Relaxed structures: Zn0.5Cd0.5Se/Cd0.375Mg0.625S0.625Se0.375 on InP(001)

Each layer is strained to the substrate's lattice, and an alloy is one quasirandom cell.

Bulk Cd0.375Mg0.625S0.625Se0.375, strained in its (001) plane (6 Cd, 10 Mg, 10 S and 6 Se atoms), relaxed in r2SCAN+rVV10:
32
Lattice="8.3226 0 0 0 8.3226 0 0 0 11.481" pbc="T T T"
Mg 4.145 0 0.536
Mg 4.215 4.163 0.639
Cd 0.041 8.26 0.612
Mg 8.27 4.223 0.697
S 6.233 4.19 2.033
Se 2.088 4.186 2.118
Se 6.183 8.305 2.079
Se 2.163 8.307 2.171
Mg 2.024 2.097 3.606
Cd 6.283 2.157 3.555
Cd 6.216 6.176 3.626
Mg 2.084 6.234 3.672
S 0.034 2.108 5.031
S 0.029 6.228 5.023
Se 4.125 2.146 5.072
S 4.113 6.157 5.065
Cd 8.282 0.005 6.472
Cd 0.006 4.172 6.543
Cd 4.205 8.253 6.494
Mg 4.163 4.223 6.551
S 2.148 4.183 7.949
S 6.184 4.182 7.943
Se 2.077 8.299 8.046
S 6.247 8.296 8.007
Mg 6.164 2.088 9.26
Mg 2.147 2.179 9.343
Mg 6.24 6.223 9.337
Mg 2.088 6.135 9.415
S 4.178 2.111 10.727
Se 8.297 2.162 10.673
S 8.307 6.146 10.671
S 4.183 6.213 10.727

A superlattice of the two layers (21 Cd, 15 Mg, 14 S, 34 Se and 12 Zn atoms), relaxed in r2SCAN:
96
Lattice="8.3226 0 0 0 8.3226 0 0 0 34.8316" pbc="T T T"
Zn 0.033 0.023 0.705
Cd 0.049 4.151 0.737
Cd 4.121 4.197 0.843
Cd 4.131 8.302 0.816
Se 6.386 0.097 2.172
Se 6.275 4.077 2.321
Se 1.936 8.316 2.288
Se 2.052 4.177 2.45
Zn 2.043 2.039 3.689
Zn 6.295 2.042 3.669
Zn 2.026 6.292 3.719
Cd 6.308 6.298 3.737
Se 4.17 1.959 4.954
Se 0.004 2.077 5.096
Se 4.045 6.354 5.099
Se 0.131 6.243 5.258
Zn 0.035 0.047 6.508
Zn 4.125 0.042 6.484
Zn 0.035 4.111 6.517
Cd 4.116 4.109 6.499
Se 6.239 0.008 7.764
Se 2.083 0.127 7.889
Se 6.354 4.162 7.903
Se 1.959 4.045 8.031
Zn 2.046 2.036 9.434
Cd 2.033 6.296 9.423
Cd 6.301 6.299 9.439
Cd 6.306 2.033 9.451
Se 4.052 2.06 10.819
Se 0.136 1.935 10.981
Se 4.163 6.251 10.96
Se 0.009 6.37 11.12
Cd 4.106 0.045 12.516
Cd 0.045 4.109 12.481
Cd 4.11 4.106 12.465
Zn 0.046 0.035 12.555
Se 6.335 0.133 13.936
Se 6.229 4.028 14.005
Se 1.982 0.009 14.089
Se 2.089 4.157 14.138
Zn 2.076 6.251 15.445
Cd 6.233 6.264 15.398
Zn 2.065 2.079 15.465
Zn 6.251 2.06 15.451
Se 4.16 2.07 16.807
Se 8.315 2.135 16.809
Se 0.095 6.176 16.868
Se 4.054 6.241 16.894
Mg 4.105 0.017 18.334
Cd 0.055 0.006 18.358
Mg 4.17 4.134 18.353
Mg 8.297 4.146 18.393
S 6.23 4.166 19.694
Se 6.182 8.309 19.803
Se 2.075 4.147 19.856
Se 2.143 8.318 19.964
Cd 6.271 2.165 21.273
Cd 6.225 6.147 21.307
Mg 2.021 2.103 21.378
Mg 2.08 6.2 21.394
S 0.022 6.21 22.732
S 0.015 2.104 22.761
Se 4.131 2.16 22.807
S 4.121 6.148 22.758
Cd 4.206 8.244 24.191
Cd 8.268 8.311 24.186
Cd 0.003 4.168 24.268
Mg 4.165 4.243 24.268
S 6.174 4.187 25.649
S 2.156 4.186 25.654
Se 2.079 8.3 25.746
S 6.233 8.298 25.724
Mg 6.153 2.104 26.961
Mg 2.168 2.18 27.038
Mg 6.221 6.217 27.035
Mg 2.102 6.14 27.11
Se 8.301 2.19 28.34
S 8.303 6.136 28.325
S 4.182 2.128 28.436
S 4.181 6.198 28.428
Cd 0.034 8.264 29.713
Mg 4.146 8.32 29.685
Mg 4.217 4.171 29.852
Mg 8.259 4.244 29.857
S 6.252 4.202 31.234
Se 6.192 8.296 31.193
Se 2.059 4.205 31.285
Se 2.149 8.291 31.27
Mg 1.996 2.074 32.689
Cd 6.332 2.119 32.701
Cd 6.254 6.219 32.807
Mg 2.071 6.261 32.82
Se 4.102 2.104 34.101
S 0.076 1.975 34.193
S 4.105 6.235 34.17
S 0.057 6.36 34.237
